Relaxed surfaces of RhBiTe (Pca21)

Miller indices refer to the conventional cell with roughly a = 6.5 Å, b = 6.5 Å, c = 6.5 Å. A slab's termination, or an adsorbate's site, needn't be the most stable one. Unless it was free, the lattice is the bulk crystal's, which may come from another functional.

A (010) slab (8 Bi, 8 Rh and 8 Te atoms), relaxed in r2SCAN+rVV10:
24
Lattice="6.5414 0 0 0 6.5403 0 0 0 25.9125" pbc="T T F"
Te 5.529 0.88 7.254
Te 2.259 2.391 7.254
Rh 3.228 0.117 8.187
Rh 6.499 3.154 8.187
Bi 4.067 4.144 8.825
Bi 0.796 5.666 8.825
Bi 4.207 0.889 10.502
Bi 0.936 2.381 10.502
Rh 3.312 3.331 11.357
Rh 0.041 6.48 11.357
Te 5.744 4.086 12.135
Te 2.473 5.725 12.135
Te 5.744 0.816 13.778
Te 2.473 2.455 13.778
Rh 3.312 0.061 14.556
Rh 0.041 3.21 14.556
Bi 4.207 4.159 15.41
Bi 0.936 5.652 15.41
Bi 4.067 0.874 17.087
Bi 0.796 2.396 17.087
Rh 3.228 3.387 17.726
Rh 6.499 6.424 17.726
Te 5.529 4.15 18.658
Te 2.259 5.661 18.658

A (100) slab (8 Bi, 8 Rh and 8 Te atoms), relaxed in r2SCAN+rVV10:
24
Lattice="6.5414 0 0 0 6.5324 0 0 0 26.0048" pbc="T T F"
Te 2.329 2.603 7.318
Bi 0.938 5.937 7.296
Rh 0.028 1.721 8.265
Rh 3.184 4.853 8.328
Te 5.687 4.123 8.826
Bi 4.097 0.818 8.905
Bi 0.866 0.671 10.522
Te 2.409 3.99 10.576
Rh 6.511 4.777 11.317
Rh 3.261 1.63 11.401
Te 5.684 2.391 12.169
Bi 4.098 5.681 12.23
Te 2.413 2.391 13.836
Bi 0.827 5.681 13.775
Rh 6.532 1.63 14.604
Rh 3.241 4.777 14.687
Te 5.68 3.99 15.429
Bi 4.137 0.671 15.483
Bi 0.827 0.818 17.1
Te 2.417 4.123 17.179
Rh 3.299 1.721 17.74
Rh 6.455 4.853 17.677
Te 5.6 2.603 18.687
Bi 4.209 5.937 18.709

A (001) slab (8 Bi, 8 Rh and 8 Te atoms), relaxed in r2SCAN+rVV10 with the first 12 atoms held:
24
Lattice="6.5324 0 0 0 6.5403 0 0 0 25.963" pbc="T T F"
Te 2.46 2.45 10.501
Te 4.072 5.72 10.501
Rh 1.684 0.038 11.338
Rh 4.849 3.308 11.338
Bi 5.748 0.867 12.192
Bi 0.784 4.137 12.192
Te 2.46 0.82 13.771
Te 4.072 4.09 13.771
Rh 1.684 3.233 14.609
Rh 4.849 6.503 14.609
Bi 5.748 2.403 15.462
Bi 0.784 5.673 15.462
Te 2.514 0.981 7.247
Te 4.018 4.251 7.247
Rh 4.78 0 8.219
Rh 1.752 3.27 8.219
Bi 5.739 2.465 8.864
Bi 0.793 5.736 8.864
Te 2.443 2.67 17.138
Te 4.089 5.941 17.138
Rh 1.655 0.243 17.672
Rh 4.878 3.513 17.672
Bi 5.865 1.239 18.674
Bi 0.667 4.509 18.674
